Relaxed structures: AgSc4AlSe8

A uniaxial stress strained AgSc4AlSe8 along [100]. Positive strain is tensile. The atoms and the rest of the lattice relaxed, so that the only stress is the imposed one.

AgSc4AlSe8 (P-42m), relaxed in HSE06 (VASP):
{"group": "P-42m", "cell": {"a": 5.997, "c": 11.465}, "sites": [["Ag", "1a", 0, 0, 0], ["Al", "1b", 0.5, 0.5, 0.5], ["Sc", "4m", 0, 0.5, 0.2566], ["Se", "4n", 0.2552, 0.2552, 0.8626], ["Se", "4n", 0.2569, 0.2569, 0.393]]}

AgSc4AlSe8 (P-42m), -2.4% uniaxial strain along [100], relaxed in HSE06 (VASP):
{"group": "P222", "cell": {"a": 5.853, "b": 6.058, "c": 11.575}, "sites": [["Ag", "1a", 0, 0, 0], ["Al", "1h", 0.5, 0.5, 0.5], ["Sc", "2r", 0.5, 0, 0.2584], ["Sc", "2s", 0, 0.5, 0.2545], ["Se", "4u", 0.2537, 0.2581, 0.3931], ["Se", "4u", 0.2582, 0.2541, 0.8632]]}

AgSc4AlSe8 (P-42m), -2.4% uniaxial strain along [100], relaxed in PBEsol (VASP):
{"group": "P222", "cell": {"a": 5.768, "b": 5.957, "c": 11.159}, "sites": [["Ag", "1a", 0, 0, 0], ["Al", "1h", 0.5, 0.5, 0.5], ["Sc", "2r", 0.5, 0, 0.2512], ["Sc", "2s", 0, 0.5, 0.2473], ["Se", "4u", 0.246, 0.2508, 0.3919], ["Se", "4u", 0.2707, 0.2658, 0.8771]]}

AgSc4AlSe8 (P-42m), -2.4% uniaxial strain along [100], relaxed in r2SCAN (VASP):
{"group": "P222", "cell": {"a": 5.845, "b": 6.039, "c": 11.444}, "sites": [["Ag", "1a", 0, 0, 0], ["Al", "1h", 0.5, 0.5, 0.5], ["Sc", "2r", 0.5, 0, 0.255], ["Sc", "2s", 0, 0.5, 0.2516], ["Se", "4u", 0.2529, 0.2568, 0.392], ["Se", "4u", 0.2621, 0.2582, 0.8688]]}

AgSc4AlSe8 (P-42m), -1.2% uniaxial strain along [100], relaxed in HSE06 (VASP):
{"group": "P222", "cell": {"a": 5.925, "b": 6.025, "c": 11.526}, "sites": [["Ag", "1a", 0, 0, 0], ["Al", "1h", 0.5, 0.5, 0.5], ["Sc", "2r", 0.5, 0, 0.2575], ["Sc", "2s", 0, 0.5, 0.2556], ["Se", "4u", 0.2553, 0.2574, 0.3931], ["Se", "4u", 0.2566, 0.2546, 0.8628]]}

AgSc4AlSe8 (P-42m), -1.2% uniaxial strain along [100], relaxed in PBEsol (VASP):
{"group": "P222", "cell": {"a": 5.839, "b": 5.932, "c": 11.089}, "sites": [["Ag", "1a", 0, 0, 0], ["Al", "1h", 0.5, 0.5, 0.5], ["Sc", "2r", 0.5, 0, 0.2502], ["Sc", "2s", 0, 0.5, 0.2482], ["Se", "4u", 0.2477, 0.2501, 0.3919], ["Se", "4u", 0.2691, 0.2667, 0.877]]}

AgSc4AlSe8 (P-42m), -1.2% uniaxial strain along [100], relaxed in r2SCAN (VASP):
{"group": "P222", "cell": {"a": 5.917, "b": 6.013, "c": 11.38}, "sites": [["Ag", "1a", 0, 0, 0], ["Al", "1h", 0.5, 0.5, 0.5], ["Sc", "2r", 0.5, 0, 0.2543], ["Sc", "2s", 0, 0.5, 0.2525], ["Se", "4u", 0.2543, 0.2564, 0.392], ["Se", "4u", 0.2607, 0.2587, 0.8686]]}

AgSc4AlSe8 (P-42m), +1.2% uniaxial strain along [100], relaxed in HSE06 (VASP):
{"group": "P222", "cell": {"a": 5.97, "b": 6.069, "c": 11.404}, "sites": [["Ag", "1a", 0, 0, 0], ["Al", "1h", 0.5, 0.5, 0.5], ["Sc", "2r", 0.5, 0, 0.2575], ["Sc", "2s", 0, 0.5, 0.2556], ["Se", "4u", 0.2557, 0.2539, 0.1376], ["Se", "4u", 0.2564, 0.2584, 0.6071]]}

AgSc4AlSe8 (P-42m), +1.2% uniaxial strain along [100], relaxed in PBEsol (VASP):
{"group": "P222", "cell": {"a": 5.89, "b": 5.981, "c": 10.949}, "sites": [["Ag", "1a", 0, 0, 0], ["Al", "1h", 0.5, 0.5, 0.5], ["Sc", "2r", 0.5, 0, 0.2502], ["Sc", "2s", 0, 0.5, 0.2482], ["Se", "4u", 0.249, 0.2513, 0.6082], ["Se", "4u", 0.2679, 0.2656, 0.1234]]}

AgSc4AlSe8 (P-42m), +1.2% uniaxial strain along [100], relaxed in r2SCAN (VASP):
{"group": "P222", "cell": {"a": 5.965, "b": 6.06, "c": 11.247}, "sites": [["Ag", "1a", 0, 0, 0], ["Al", "1h", 0.5, 0.5, 0.5], ["Sc", "2r", 0.5, 0, 0.2543], ["Sc", "2s", 0, 0.5, 0.2523], ["Se", "4u", 0.2554, 0.2575, 0.6082], ["Se", "4u", 0.2599, 0.2578, 0.1318]]}

AgSc4AlSe8 (P-42m), +2.4% uniaxial strain along [100], relaxed in HSE06 (VASP):
{"group": "P222", "cell": {"a": 5.944, "b": 6.141, "c": 11.344}, "sites": [["Ag", "1a", 0, 0, 0], ["Al", "1h", 0.5, 0.5, 0.5], ["Sc", "2r", 0.5, 0, 0.2584], ["Sc", "2s", 0, 0.5, 0.2546], ["Se", "4u", 0.256, 0.26, 0.6073], ["Se", "4u", 0.2562, 0.2525, 0.1378]]}

AgSc4AlSe8 (P-42m), +2.4% uniaxial strain along [100], relaxed in PBEsol (VASP):
{"group": "P222", "cell": {"a": 5.873, "b": 6.052, "c": 10.874}, "sites": [["Ag", "1a", 0, 0, 0], ["Al", "1h", 0.5, 0.5, 0.5], ["Sc", "2r", 0.5, 0, 0.2511], ["Sc", "2s", 0, 0.5, 0.2473], ["Se", "4u", 0.2487, 0.253, 0.6083], ["Se", "4u", 0.2683, 0.2639, 0.1237]]}

AgSc4AlSe8 (P-42m), +2.4% uniaxial strain along [100], relaxed in r2SCAN (VASP):
{"group": "P222", "cell": {"a": 5.942, "b": 6.132, "c": 11.183}, "sites": [["Ag", "1a", 0, 0, 0], ["Al", "1h", 0.5, 0.5, 0.5], ["Sc", "2r", 0.5, 0, 0.2551], ["Sc", "2s", 0, 0.5, 0.2514], ["Se", "4u", 0.2551, 0.259, 0.6083], ["Se", "4u", 0.2602, 0.2564, 0.1321]]}

AgSc4AlSe8 (P-42m), +2.4% uniaxial strain along [100], other dimensions held, relaxed in HSE06 (VASP):
{"group": "P222", "cell": {"a": 5.997, "b": 6.141, "c": 11.465}, "sites": [["Ag", "1a", 0, 0, 0], ["Al", "1h", 0.5, 0.5, 0.5], ["Sc", "2r", 0.5, 0, 0.2595], ["Sc", "2s", 0, 0.5, 0.257], ["Se", "4u", 0.2511, 0.2489, 0.1414], ["Se", "4u", 0.2584, 0.2611, 0.6074]]}

AgSc4AlSe8 (P-42m), +2.4% uniaxial strain along [100], other dimensions held, relaxed in PBEsol (VASP):
{"group": "P222", "cell": {"a": 5.91, "b": 6.052, "c": 11.02}, "sites": [["Ag", "1a", 0, 0, 0], ["Al", "1h", 0.5, 0.5, 0.5], ["Sc", "2r", 0.5, 0, 0.2521], ["Sc", "2s", 0, 0.5, 0.249], ["Se", "4u", 0.2509, 0.2544, 0.6088], ["Se", "4u", 0.264, 0.2606, 0.1267]]}

AgSc4AlSe8 (P-42m), +2.4% uniaxial strain along [100], other dimensions held, relaxed in r2SCAN (VASP):
{"group": "P222", "cell": {"a": 5.988, "b": 6.132, "c": 11.314}, "sites": [["Ag", "1a", 0, 0, 0], ["Al", "1h", 0.5, 0.5, 0.5], ["Sc", "2r", 0.5, 0, 0.2562], ["Sc", "2s", 0, 0.5, 0.2538], ["Se", "4u", 0.2555, 0.2531, 0.1354], ["Se", "4u", 0.2574, 0.2601, 0.6084]]}
